Relaxed structures from a DFT study of Pd on Ru's site at the prismatic ⟨a⟩ edge dislocation in Ru (P63/mmc)

They can include metastable forms and reference structures, such as a clean host or a free molecule. Learned potentials proposed many of the starting structures, and made any amorphous part.

The defect in the dipole's cell (PdRu647), relaxed in PBEsol with the first 422 atoms held:
648
Lattice="36.5623 0 0 1.2785 27.9945 0 0 0 8.4954" pbc="T T T"
Ru 24.765 1.202 0.001
Ru 27.54 1.221 0.001
Ru 21.99 1.262 0.001
Ru 30.333 1.317 0.001
Ru 19.19 1.385 0.001
Ru 33.139 1.44 0.001
Ru 16.396 1.511 0.001
Ru 13.59 1.647 0.001
Ru 35.95 1.571 0.001
Ru 2.203 1.706 0.001
Ru 5.069 1.844 0.001
Ru 10.767 1.772 0.001
Ru 7.897 1.909 0.001
Ru 26.142 3.534 0.001
Ru 20.654 3.629 0.001
Ru 23.401 3.554 0.001
Ru 28.887 3.576 0.001
Ru 17.89 3.741 0.001
Ru 31.65 3.666 0.001
Ru 34.426 3.784 0.001
Ru 0.657 3.914 0.001
Ru 15.121 3.865 0.001
Ru 12.313 3.998 0.001
Ru 3.474 4.056 0.001
Ru 9.509 4.143 0.001
Ru 6.395 4.243 0.001
Ru 22.066 5.915 0.001
Ru 24.777 5.869 0.001
Ru 27.488 5.876 0.001
Ru 30.207 5.932 0.001
Ru 19.352 6 0.001
Ru 32.933 6.026 0.001
Ru 16.627 6.112 0.001
Ru 35.669 6.143 0.001
Ru 13.882 6.231 0.001
Ru 1.887 6.271 0.001
Ru 4.671 6.44 0
Ru 8.126 6.424 0.002
Ru 11.076 6.373 0.001
Ru 20.774 8.295 0.001
Ru 18.115 8.397 0.001
Ru 34.137 8.417 0.001
Ru 15.479 8.521 0.001
Ru 36.764 8.554 0.001
Ru 2.775 8.739 0.001
Ru 12.884 8.674 0.001
Ru 5.314 8.927 0
Ru 10.343 8.872 0.001
Ru 7.816 8.973 0
Ru 16.89 10.828 0.001
Ru 1.378 11.002 0.001
Ru 14.286 10.968 0.001
Ru 11.699 11.111 0
Ru 3.963 11.15 0
Ru 9.12 11.232 0
Ru 6.54 11.268 0
Ru 15.657 13.281 0.001
Ru 2.6 13.446 0.001
Ru 13.059 13.422 0.001
Ru 10.453 13.534 0
Ru 5.211 13.555 0
Ru 7.834 13.588 0
Ru 14.404 15.726 0.001
Ru 3.868 15.844 0.001
Ru 11.784 15.834 0.001
Ru 6.508 15.903 0
Ru 9.151 15.898 0
Ru 15.769 18.034 0.001
Ru 2.503 18.141 0.001
Ru 13.133 18.141 0.001
Ru 5.159 18.216 0.001
Ru 7.822 18.243 0
Ru 10.483 18.217 0.001
Ru 17.189 20.329 0.001
Ru 1.092 20.422 0.001
Ru 14.523 20.439 0.001
Ru 3.776 20.514 0.001
Ru 11.845 20.524 0.001
Ru 6.469 20.566 0.001
Ru 9.158 20.57 0.001
Ru 15.982 22.708 0.001
Ru 2.343 22.786 0.001
Ru 13.249 22.813 0.001
Ru 5.077 22.868 0.001
Ru 7.804 22.904 0.001
Ru 10.526 22.884 0.001
Ru 20.261 24.809 0.001
Ru 17.467 24.945 0.001
Ru 34.643 24.894 0.001
Ru 37.432 25.022 0.001
Ru 3.651 25.136 0.001
Ru 14.694 25.067 0.001
Ru 6.417 25.216 0.001
Ru 9.171 25.229 0.001
Ru 11.925 25.176 0.001
Ru 21.782 27.03 0.001
Ru 30.282 26.962 0.001
Ru 33.114 27.098 0.001
Ru 18.981 27.157 0.001
Ru 35.924 27.229 0.001
Ru 16.175 27.292 0.001
Ru 2.173 27.36 0.001
Ru 13.38 27.418 0.001
Ru 4.981 27.483 0.001
Ru 10.567 27.534 0.001
Ru 7.786 27.562 0.001
Ru 26.152 0.435 2.125
Ru 23.372 0.461 2.125
Ru 28.958 0.516 2.125
Ru 20.559 0.578 2.125
Ru 31.766 0.639 2.125
Ru 17.763 0.703 2.125
Ru 14.957 0.839 2.125
Ru 34.579 0.771 2.125
Ru 0.827 0.902 2.125
Ru 3.659 1.037 2.125
Ru 12.157 0.965 2.125
Ru 6.496 1.134 2.125
Ru 9.307 1.102 2.125
Ru 22.014 2.82 2.125
Ru 24.768 2.768 2.125
Ru 27.522 2.782 2.125
Ru 19.245 2.928 2.125
Ru 30.288 2.863 2.125
Ru 16.472 3.05 2.125
Ru 33.07 2.978 2.125
Ru 35.86 3.106 2.125
Ru 2.108 3.243 2.125
Ru 13.678 3.187 2.125
Ru 10.872 3.315 2.124
Ru 4.968 3.399 2.125
Ru 7.934 3.515 2.124
Ru 23.413 5.112 2.125
Ru 26.134 5.093 2.125
Ru 28.861 5.13 2.125
Ru 20.689 5.183 2.125
Ru 31.595 5.213 2.125
Ru 17.957 5.288 2.125
Ru 34.339 5.323 2.125
Ru 0.541 5.446 2.125
Ru 15.217 5.404 2.125
Ru 12.43 5.527 2.125
Ru 3.346 5.568 2.125
Ru 6.318 5.638 2.125
Ru 9.603 5.611 2.124
Ru 22.092 7.472 2.125
Ru 19.414 7.556 2.125
Ru 16.748 7.666 2.125
Ru 35.508 7.695 2.125
Ru 1.57 7.84 2.125
Ru 14.112 7.795 2.125
Ru 4.108 8.04 2.125
Ru 6.596 8.019 2.122
Ru 11.534 7.96 2.124
Ru 9.025 8.075 2.125
Ru 18.169 9.961 2.125
Ru 15.552 10.085 2.125
Ru 36.681 10.11 2.125
Ru 12.957 10.219 2.124
Ru 2.706 10.267 2.124
Ru 5.28 10.43 2.124
Ru 10.38 10.374 2.124
Ru 7.823 10.495 2.124
Ru 16.926 12.399 2.125
Ru 14.328 12.541 2.125
Ru 1.331 12.571 2.125
Ru 3.927 12.704 2.124
Ru 11.735 12.678 2.124
Ru 6.529 12.803 2.124
Ru 9.135 12.777 2.124
Ru 15.679 14.852 2.125
Ru 2.579 14.997 2.124
Ru 13.073 14.981 2.124
Ru 5.198 15.096 2.124
Ru 7.83 15.126 2.124
Ru 10.457 15.081 2.124
Ru 14.427 17.294 2.125
Ru 3.847 17.399 2.124
Ru 11.796 17.395 2.124
Ru 6.497 17.454 2.124
Ru 9.149 17.451 2.124
Ru 15.822 19.598 2.125
Ru 2.46 19.695 2.125
Ru 13.163 19.7 2.124
Ru 5.136 19.769 2.124
Ru 7.815 19.795 2.124
Ru 10.493 19.772 2.124
Ru 17.312 21.883 2.125
Ru 1.005 21.973 2.125
Ru 14.585 21.995 2.125
Ru 3.73 22.066 2.125
Ru 6.45 22.121 2.124
Ru 9.16 22.127 2.124
Ru 11.872 22.081 2.124
Ru 18.818 24.131 2.125
Ru 36.076 24.216 2.125
Ru 2.289 24.333 2.125
Ru 16.049 24.255 2.125
Ru 5.052 24.422 2.124
Ru 10.537 24.442 2.125
Ru 13.284 24.367 2.125
Ru 7.796 24.463 2.124
Ru 20.35 26.348 2.125
Ru 34.553 26.429 2.125
Ru 17.544 26.485 2.125
Ru 14.748 26.611 2.125
Ru 37.363 26.559 2.125
Ru 3.606 26.682 2.125
Ru 11.949 26.733 2.125
Ru 6.4 26.777 2.125
Ru 9.174 26.795 2.124
Ru 24.765 1.202 4.249
Ru 27.54 1.221 4.249
Ru 21.99 1.262 4.249
Ru 30.333 1.317 4.249
Ru 19.19 1.385 4.249
Ru 33.139 1.44 4.249
Ru 16.396 1.511 4.249
Ru 13.59 1.647 4.249
Ru 35.95 1.571 4.249
Ru 2.203 1.706 4.249
Ru 5.069 1.844 4.248
Ru 10.767 1.772 4.249
Ru 7.897 1.909 4.248
Ru 26.142 3.534 4.249
Ru 20.654 3.629 4.249
Ru 23.401 3.554 4.249
Ru 28.887 3.576 4.249
Ru 17.89 3.741 4.249
Ru 31.65 3.666 4.249
Ru 34.426 3.784 4.249
Ru 0.657 3.914 4.249
Ru 15.121 3.864 4.249
Ru 12.313 3.998 4.249
Ru 3.474 4.056 4.248
Ru 9.509 4.143 4.249
Ru 6.395 4.243 4.249
Ru 22.066 5.915 4.249
Ru 24.777 5.869 4.249
Ru 27.488 5.876 4.249
Ru 30.207 5.932 4.249
Ru 19.352 6 4.249
Ru 32.933 6.026 4.249
Ru 16.627 6.112 4.249
Ru 35.669 6.143 4.249
Ru 13.882 6.231 4.248
Ru 1.887 6.271 4.248
Ru 4.671 6.439 4.248
Ru 8.126 6.424 4.25
Ru 11.076 6.373 4.249
Ru 20.774 8.295 4.249
Ru 18.115 8.397 4.249
Ru 34.137 8.417 4.249
Ru 15.479 8.521 4.249
Ru 36.764 8.554 4.249
Ru 2.775 8.739 4.248
Ru 12.884 8.674 4.248
Ru 5.314 8.927 4.248
Ru 10.343 8.872 4.249
Ru 7.816 8.973 4.247
Ru 16.89 10.828 4.249
Ru 1.378 11.002 4.248
Ru 14.286 10.968 4.249
Ru 11.699 11.111 4.248
Ru 3.963 11.15 4.248
Ru 9.12 11.232 4.248
Ru 6.54 11.268 4.248
Ru 15.657 13.281 4.249
Ru 2.6 13.446 4.248
Ru 13.059 13.422 4.248
Ru 10.453 13.534 4.248
Ru 5.211 13.555 4.248
Ru 7.834 13.588 4.248
Ru 14.404 15.726 4.248
Ru 3.868 15.844 4.248
Ru 11.784 15.834 4.248
Ru 6.508 15.903 4.248
Ru 9.151 15.898 4.248
Ru 15.769 18.034 4.249
Ru 2.503 18.141 4.248
Ru 13.133 18.141 4.248
Ru 5.159 18.216 4.248
Ru 7.822 18.243 4.248
Ru 10.483 18.217 4.248
Ru 17.189 20.329 4.249
Ru 1.092 20.422 4.249
Ru 14.523 20.439 4.248
Ru 3.776 20.514 4.248
Ru 11.845 20.524 4.248
Ru 6.469 20.566 4.248
Ru 9.158 20.57 4.248
Ru 15.982 22.708 4.249
Ru 2.343 22.786 4.249
Ru 13.249 22.813 4.248
Ru 5.077 22.868 4.248
Ru 7.804 22.904 4.248
Ru 10.526 22.884 4.248
Ru 20.261 24.809 4.249
Ru 17.467 24.945 4.249
Ru 34.643 24.894 4.249
Ru 37.432 25.022 4.249
Ru 3.651 25.136 4.249
Ru 14.694 25.067 4.249
Ru 6.417 25.216 4.248
Ru 9.171 25.229 4.248
Ru 11.925 25.176 4.248
Ru 21.782 27.03 4.249
Ru 30.282 26.962 4.249
Ru 33.114 27.098 4.249
Ru 18.981 27.157 4.249
Ru 35.924 27.229 4.249
Ru 16.175 27.292 4.249
Ru 2.173 27.36 4.249
Ru 13.38 27.418 4.249
Ru 4.981 27.483 4.249
Ru 10.567 27.534 4.248
Ru 7.786 27.562 4.248
Ru 26.152 0.435 6.373
Ru 23.372 0.461 6.373
Ru 28.958 0.516 6.373
Ru 20.559 0.578 6.373
Ru 31.766 0.639 6.373
Ru 17.763 0.703 6.373
Ru 14.957 0.839 6.372
Ru 34.579 0.771 6.373
Ru 0.827 0.902 6.372
Ru 3.659 1.037 6.372
Ru 12.157 0.965 6.373
Ru 6.496 1.134 6.372
Ru 9.307 1.102 6.372
Ru 22.014 2.82 6.373
Ru 24.768 2.768 6.373
Ru 27.522 2.782 6.373
Ru 19.245 2.928 6.373
Ru 30.288 2.863 6.373
Ru 16.472 3.05 6.373
Ru 33.07 2.978 6.373
Ru 35.86 3.106 6.372
Ru 2.108 3.243 6.372
Ru 13.678 3.187 6.373
Ru 10.872 3.315 6.372
Ru 4.968 3.399 6.372
Ru 7.934 3.515 6.372
Ru 23.413 5.112 6.373
Ru 26.134 5.093 6.373
Ru 28.861 5.13 6.373
Ru 20.689 5.183 6.373
Ru 31.595 5.213 6.373
Ru 17.957 5.288 6.373
Ru 34.339 5.323 6.372
Ru 0.541 5.446 6.372
Ru 15.217 5.404 6.373
Ru 12.43 5.527 6.373
Ru 3.346 5.568 6.373
Ru 6.318 5.638 6.373
Ru 9.602 5.611 6.372
Ru 22.092 7.472 6.373
Ru 19.414 7.556 6.373
Ru 16.748 7.666 6.373
Ru 35.508 7.695 6.373
Ru 1.57 7.84 6.373
Ru 14.112 7.795 6.372
Ru 4.108 8.04 6.372
Ru 6.596 8.019 6.37
Ru 11.534 7.96 6.372
Ru 9.025 8.075 6.372
Ru 18.169 9.961 6.373
Ru 15.552 10.085 6.372
Ru 36.681 10.11 6.372
Ru 12.957 10.219 6.372
Ru 2.706 10.267 6.372
Ru 5.28 10.43 6.371
Ru 10.38 10.374 6.372
Ru 7.823 10.495 6.371
Ru 16.926 12.399 6.372
Ru 14.328 12.541 6.372
Ru 1.331 12.571 6.372
Ru 3.927 12.704 6.372
Ru 11.735 12.678 6.372
Ru 6.529 12.803 6.371
Ru 9.135 12.777 6.371
Ru 15.679 14.852 6.372
Ru 2.579 14.997 6.372
Ru 13.073 14.981 6.372
Ru 5.198 15.096 6.371
Ru 7.83 15.126 6.372
Ru 10.457 15.081 6.371
Ru 14.427 17.294 6.372
Ru 3.847 17.399 6.372
Ru 11.796 17.395 6.372
Ru 6.497 17.454 6.372
Ru 9.149 17.451 6.372
Ru 15.822 19.598 6.372
Ru 2.46 19.695 6.372
Ru 13.163 19.7 6.372
Ru 5.136 19.769 6.372
Ru 7.815 19.795 6.372
Ru 10.493 19.772 6.372
Ru 17.312 21.883 6.372
Ru 1.005 21.973 6.372
Ru 14.585 21.995 6.372
Ru 3.73 22.066 6.372
Ru 6.45 22.121 6.372
Ru 9.16 22.127 6.372
Ru 11.872 22.081 6.372
Ru 18.818 24.131 6.372
Ru 36.076 24.216 6.373
Ru 2.289 24.333 6.372
Ru 16.049 24.255 6.372
Ru 5.052 24.422 6.372
Ru 10.537 24.442 6.372
Ru 13.284 24.367 6.372
Ru 7.796 24.463 6.372
Ru 20.35 26.348 6.372
Ru 34.553 26.429 6.373
Ru 17.544 26.485 6.372
Ru 14.748 26.611 6.372
Ru 37.363 26.559 6.372
Ru 3.606 26.682 6.372
Ru 11.949 26.733 6.372
Ru 6.4 26.777 6.372
Ru 9.174 26.795 6.372
Ru 23.445 8.223 0.001
Ru 26.122 8.201 0.001
Ru 28.802 8.228 0.001
Ru 31.477 8.303 0.001
Ru 24.787 10.544 0.003
Ru 27.44 10.539 0.002
Ru 22.142 10.601 0.002
Ru 30.09 10.599 0.003
Ru 19.509 10.702 0.001
Ru 32.725 10.704 0.002
Ru 35.343 10.842 0.001
Ru 23.478 12.916 0.001
Ru 26.105 12.866 -0.001
Ru 28.74 12.897 0
Ru 20.864 13.015 0.002
Ru 31.357 13.003 0.001
Ru 18.257 13.143 0.001
Ru 33.964 13.14 0.001
Ru 36.562 13.297 0.001
Ru 24.804 15.22 0.001
Ru 22.202 15.317 0
Ru 30.007 15.296 0.002
Ru 32.604 15.428 0.001
Ru 19.61 15.454 0.002
Ru 17.011 15.595 0.001
Ru 35.199 15.591 0.002
Ru 1.245 15.731 0.001
Ru 23.557 17.622 0.002
Ru 31.232 17.733 0.001
Ru 20.982 17.775 0.003
Ru 18.385 17.911 0.001
Ru 33.816 17.889 0.002
Ru 36.43 18.025 0.001
Ru 24.911 19.924 0.012
Ru 22.402 20.037 0
Ru 29.829 19.963 0.004
Ru 19.825 20.199 0.002
Ru 32.369 20.161 0.001
Ru 34.992 20.303 0.002
Ru 24.328 22.386 0.002
Ru 27.634 22.352 0.005
Ru 30.597 22.433 0.001
Ru 21.506 22.469 0.001
Ru 18.721 22.591 0.001
Ru 33.401 22.554 0.001
Ru 36.163 22.677 0.001
Ru 26.01 24.475 0.001
Ru 28.971 24.6 0.002
Ru 23.062 24.683 0.001
Ru 31.835 24.757 0.001
Ru 24.633 26.891 0.001
Ru 27.443 26.862 0.001
Ru 24.779 7.426 2.125
Ru 27.47 7.431 2.125
Ru 30.161 7.484 2.125
Ru 32.845 7.577 2.125
Ru 23.451 9.776 2.125
Ru 26.114 9.752 2.125
Ru 28.779 9.779 2.125
Ru 20.804 9.855 2.125
Ru 31.435 9.854 2.125
Ru 34.069 9.975 2.125
Ru 24.79 12.105 2.125
Ru 27.43 12.09 2.126
Ru 22.154 12.161 2.125
Ru 30.065 12.161 2.125
Ru 19.534 12.27 2.125
Ru 32.69 12.266 2.125
Ru 35.298 12.409 2.125
Ru 26.097 14.384 2.126
Ru 28.728 14.42 2.126
Ru 23.484 14.465 2.126
Ru 20.878 14.574 2.125
Ru 31.334 14.556 2.126
Ru 18.28 14.714 2.125
Ru 33.935 14.704 2.125
Ru 36.533 14.859 2.125
Pd 27.4 16.709 2.126
Ru 24.812 16.773 2.126
Ru 22.249 16.883 2.125
Ru 29.982 16.861 2.126
Ru 19.649 17.028 2.125
Ru 32.549 16.997 2.125
Ru 17.048 17.167 2.125
Ru 35.158 17.158 2.125
Ru 1.21 17.294 2.125
Ru 26.138 19.042 2.127
Ru 23.598 19.123 2.125
Ru 28.61 19.094 2.126
Ru 21.058 19.323 2.125
Ru 31.16 19.261 2.125
Ru 33.732 19.447 2.125
Ru 18.459 19.473 2.125
Ru 36.362 19.582 2.125
Ru 22.857 21.623 2.124
Ru 25.79 21.575 2.123
Ru 29.295 21.554 2.125
Ru 32.058 21.731 2.125
Ru 20.054 21.764 2.125
Ru 34.834 21.856 2.125
Ru 27.55 23.751 2.124
Ru 24.422 23.86 2.124
Ru 21.626 23.998 2.125
Ru 30.47 23.951 2.125
Ru 33.284 24.086 2.125
Ru 26.045 26.083 2.125
Ru 23.171 26.224 2.125
Ru 28.869 26.154 2.125
Ru 31.739 26.294 2.125
Ru 23.445 8.223 4.249
Ru 26.122 8.201 4.249
Ru 28.802 8.228 4.249
Ru 31.477 8.303 4.249
Ru 24.786 10.544 4.248
Ru 27.44 10.539 4.249
Ru 22.142 10.601 4.248
Ru 30.09 10.599 4.248
Ru 19.509 10.702 4.249
Ru 32.725 10.704 4.248
Ru 35.343 10.842 4.249
Ru 20.864 13.015 4.249
Ru 31.357 13.004 4.25
Ru 18.257 13.143 4.249
Ru 33.964 13.14 4.249
Ru 36.562 13.297 4.248
Ru 30.006 15.296 4.249
Ru 19.61 15.454 4.248
Ru 17.011 15.596 4.249
Ru 35.199 15.591 4.248
Ru 1.246 15.731 4.248
Ru 23.557 17.622 4.249
Ru 20.982 17.775 4.248
Ru 18.385 17.91 4.249
Ru 33.816 17.889 4.248
Ru 36.43 18.025 4.249
Ru 24.911 19.924 4.239
Ru 29.829 19.963 4.246
Ru 19.825 20.199 4.248
Ru 32.369 20.161 4.249
Ru 34.993 20.303 4.248
Ru 24.328 22.386 4.248
Ru 27.635 22.352 4.243
Ru 30.597 22.433 4.248
Ru 21.506 22.469 4.249
Ru 18.721 22.591 4.249
Ru 33.401 22.554 4.249
Ru 36.162 22.677 4.249
Ru 26.009 24.475 4.25
Ru 28.972 24.6 4.248
Ru 23.062 24.683 4.25
Ru 31.835 24.757 4.25
Ru 24.633 26.892 4.249
Ru 27.443 26.862 4.249
Ru 23.478 12.916 4.25
Ru 26.105 12.866 4.252
Ru 28.74 12.897 4.252
Ru 24.804 15.22 4.25
Ru 27.406 15.184 4.277
Ru 22.202 15.317 4.251
Ru 32.604 15.428 4.25
Ru 26.115 17.506 4.277
Ru 28.657 17.577 4.276
Ru 31.232 17.733 4.25
Ru 22.402 20.037 4.25
Ru 27.34 19.981 4.289
Ru 24.779 7.426 6.373
Ru 27.47 7.431 6.373
Ru 30.161 7.484 6.373
Ru 32.846 7.577 6.373
Ru 23.452 9.777 6.373
Ru 26.114 9.753 6.373
Ru 28.779 9.78 6.373
Ru 20.803 9.855 6.373
Ru 31.434 9.856 6.373
Ru 34.069 9.974 6.373
Ru 24.785 12.096 6.373
Ru 27.43 12.09 6.373
Ru 22.152 12.161 6.373
Ru 30.07 12.152 6.373
Ru 19.533 12.269 6.373
Ru 32.692 12.266 6.373
Ru 35.299 12.409 6.373
Ru 26.1 14.402 6.373
Ru 28.729 14.436 6.373
Ru 23.484 14.462 6.373
Ru 20.876 14.573 6.373
Ru 31.335 14.554 6.373
Ru 18.28 14.714 6.373
Ru 33.937 14.702 6.373
Ru 36.534 14.859 6.373
Ru 27.399 16.727 6.374
Ru 24.812 16.767 6.373
Ru 22.238 16.884 6.373
Ru 29.977 16.852 6.374
Ru 19.65 17.028 6.373
Ru 32.56 16.997 6.373
Ru 17.047 17.166 6.373
Ru 35.157 17.157 6.373
Ru 1.211 17.294 6.372
Ru 26.113 19.022 6.374
Ru 23.591 19.125 6.373
Ru 28.628 19.07 6.374
Ru 21.052 19.321 6.373
Ru 31.166 19.262 6.373
Ru 33.736 19.445 6.373
Ru 18.458 19.473 6.373
Ru 36.363 19.582 6.373
Ru 22.86 21.624 6.372
Ru 25.8 21.569 6.371
Ru 29.283 21.555 6.373
Ru 32.055 21.73 6.373
Ru 20.054 21.764 6.373
Ru 34.834 21.856 6.373
Ru 27.551 23.746 6.372
Ru 24.426 23.855 6.372
Ru 30.465 23.946 6.373
Ru 21.625 23.997 6.372
Ru 33.285 24.086 6.373
Ru 26.045 26.083 6.373
Ru 23.171 26.224 6.373
Ru 28.87 26.153 6.373
Ru 31.738 26.294 6.373
Ru 27.406 15.184 8.47
Ru 26.115 17.506 8.471
Ru 28.656 17.577 8.472
Ru 27.34 19.981 8.464
